Relaxed structures: FeSi

In FeSi, one Si atom in 16 was replaced by In, Pb or Bi. All runs used one cell of 32 atoms, in which the atoms and the lattice relaxed.

FeSi (Pm-3m), relaxed in HISS:
{"group": "Pm-3m", "cell": {"a": 2.689}, "sites": [["Fe", "1a", 0, 0, 0], ["Si", "1b", 0.5, 0.5, 0.5]]}

In substituting for Si in FeSi (Pm-3m), 1 in 16, relaxed in r2SCAN:
{"group": "Fm-3m", "cell": {"a": 11.007}, "sites": [["Fe", "32f", 0.1241, 0.1241, 0.1241], ["Fe", "32f", 0.1301, 0.1301, 0.3699], ["In", "4b", 0, 0, 0.5], ["Si", "4a", 0, 0, 0], ["Si", "8c", 0.25, 0.25, 0.25], ["Si", "24d", 0, 0.25, 0.25], ["Si", "24e", 0, 0, 0.2466]]}

In substituting for Si in FeSi (Pm-3m), 1 in 16, relaxed in PBEsol:
{"group": "Fm-3m", "cell": {"a": 11.021}, "sites": [["Fe", "32f", 0.124, 0.124, 0.124], ["Fe", "32f", 0.1301, 0.1301, 0.3699], ["In", "4b", 0, 0, 0.5], ["Si", "4a", 0, 0, 0], ["Si", "8c", 0.25, 0.25, 0.25], ["Si", "24d", 0, 0.25, 0.25], ["Si", "24e", 0, 0, 0.2468]]}

In substituting for Si in FeSi (Pm-3m), 1 in 16, relaxed in r2SCAN+SOC:
{"group": "Fm-3m", "cell": {"a": 11.007}, "sites": [["Fe", "32f", 0.1241, 0.1241, 0.1241], ["Fe", "32f", 0.1301, 0.1301, 0.3699], ["In", "4b", 0, 0, 0.5], ["Si", "4a", 0, 0, 0], ["Si", "8c", 0.25, 0.25, 0.25], ["Si", "24d", 0, 0.25, 0.25], ["Si", "24e", 0, 0, 0.2466]]}

In substituting for Si in FeSi (Pm-3m), 1 in 16, relaxed in HSE06:
{"group": "Fm-3m", "cell": {"a": 10.937}, "sites": [["Fe", "32f", 0.1241, 0.1241, 0.1241], ["Fe", "32f", 0.13, 0.13, 0.37], ["In", "4b", 0, 0, 0.5], ["Si", "4a", 0, 0, 0], ["Si", "8c", 0.25, 0.25, 0.25], ["Si", "24d", 0, 0.25, 0.25], ["Si", "24e", 0, 0, 0.2464]]}

Pb substituting for Si in FeSi (Pm-3m), 1 in 16, relaxed in r2SCAN:
{"group": "Fm-3m", "cell": {"a": 11.063}, "sites": [["Fe", "32f", 0.1242, 0.1242, 0.1242], ["Fe", "32f", 0.1304, 0.1304, 0.3696], ["Pb", "4b", 0, 0, 0.5], ["Si", "4a", 0, 0, 0], ["Si", "8c", 0.25, 0.25, 0.25], ["Si", "24d", 0, 0.25, 0.25], ["Si", "24e", 0, 0, 0.2428]]}

Pb substituting for Si in FeSi (Pm-3m), 1 in 16, relaxed in PBEsol:
{"group": "Fm-3m", "cell": {"a": 11.073}, "sites": [["Fe", "32f", 0.1242, 0.1242, 0.1242], ["Fe", "32f", 0.1305, 0.1305, 0.3695], ["Pb", "4b", 0, 0, 0.5], ["Si", "4a", 0, 0, 0], ["Si", "8c", 0.25, 0.25, 0.25], ["Si", "24d", 0, 0.25, 0.25], ["Si", "24e", 0, 0, 0.243]]}

Pb substituting for Si in FeSi (Pm-3m), 1 in 16, relaxed in r2SCAN+SOC:
{"group": "Fm-3m", "cell": {"a": 11.061}, "sites": [["Fe", "32f", 0.1242, 0.1242, 0.1242], ["Fe", "32f", 0.1303, 0.1303, 0.3697], ["Pb", "4b", 0, 0, 0.5], ["Si", "4a", 0, 0, 0], ["Si", "8c", 0.25, 0.25, 0.25], ["Si", "24d", 0, 0.25, 0.25], ["Si", "24e", 0, 0, 0.2427]]}

Pb substituting for Si in FeSi (Pm-3m), 1 in 16, relaxed in HSE06:
{"group": "Fm-3m", "cell": {"a": 10.992}, "sites": [["Fe", "32f", 0.1242, 0.1242, 0.1242], ["Fe", "32f", 0.1303, 0.1303, 0.3697], ["Pb", "4b", 0, 0, 0.5], ["Si", "4a", 0, 0, 0], ["Si", "8c", 0.25, 0.25, 0.25], ["Si", "24d", 0, 0.25, 0.25], ["Si", "24e", 0, 0, 0.2426]]}

Bi substituting for Si in FeSi (Pm-3m), 1 in 16, relaxed in r2SCAN:
{"group": "Fm-3m", "cell": {"a": 11.086}, "sites": [["Bi", "4b", 0, 0, 0.5], ["Fe", "32f", 0.1243, 0.1243, 0.1243], ["Fe", "32f", 0.1302, 0.1302, 0.3698], ["Si", "4a", 0, 0, 0], ["Si", "8c", 0.25, 0.25, 0.25], ["Si", "24d", 0, 0.25, 0.25], ["Si", "24e", 0, 0, 0.2412]]}

Bi substituting for Si in FeSi (Pm-3m), 1 in 16, relaxed in PBEsol:
{"group": "Fm-3m", "cell": {"a": 11.098}, "sites": [["Bi", "4b", 0, 0, 0.5], ["Fe", "32f", 0.1244, 0.1244, 0.1244], ["Fe", "32f", 0.1303, 0.1303, 0.3697], ["Si", "4a", 0, 0, 0], ["Si", "8c", 0.25, 0.25, 0.25], ["Si", "24d", 0, 0.25, 0.25], ["Si", "24e", 0, 0, 0.2415]]}

Bi substituting for Si in FeSi (Pm-3m), 1 in 16, relaxed in r2SCAN+SOC:
{"group": "Fm-3m", "cell": {"a": 11.085}, "sites": [["Bi", "4b", 0, 0, 0.5], ["Fe", "32f", 0.1243, 0.1243, 0.1243], ["Fe", "32f", 0.1302, 0.1302, 0.3698], ["Si", "4a", 0, 0, 0], ["Si", "8c", 0.25, 0.25, 0.25], ["Si", "24d", 0, 0.25, 0.25], ["Si", "24e", 0, 0, 0.2411]]}

Bi substituting for Si in FeSi (Pm-3m), 1 in 16, relaxed in HSE06:
{"group": "Fm-3m", "cell": {"a": 11.025}, "sites": [["Bi", "4b", 0, 0, 0.5], ["Fe", "32f", 0.1243, 0.1243, 0.1243], ["Fe", "32f", 0.1302, 0.1302, 0.3698], ["Si", "4a", 0, 0, 0], ["Si", "8c", 0.25, 0.25, 0.25], ["Si", "24d", 0, 0.25, 0.25], ["Si", "24e", 0, 0, 0.2409]]}

Bi substituting for Si in FeSi (Pm-3m), 1 in 16, relaxed in HISS:
{"group": "Fm-3m", "cell": {"a": 10.943}, "sites": [["Bi", "4b", 0, 0, 0.5], ["Fe", "32f", 0.1244, 0.1244, 0.1244], ["Fe", "32f", 0.1301, 0.1301, 0.3699], ["Si", "4a", 0, 0, 0], ["Si", "8c", 0.25, 0.25, 0.25], ["Si", "24d", 0, 0.25, 0.25], ["Si", "24e", 0, 0, 0.2408]]}
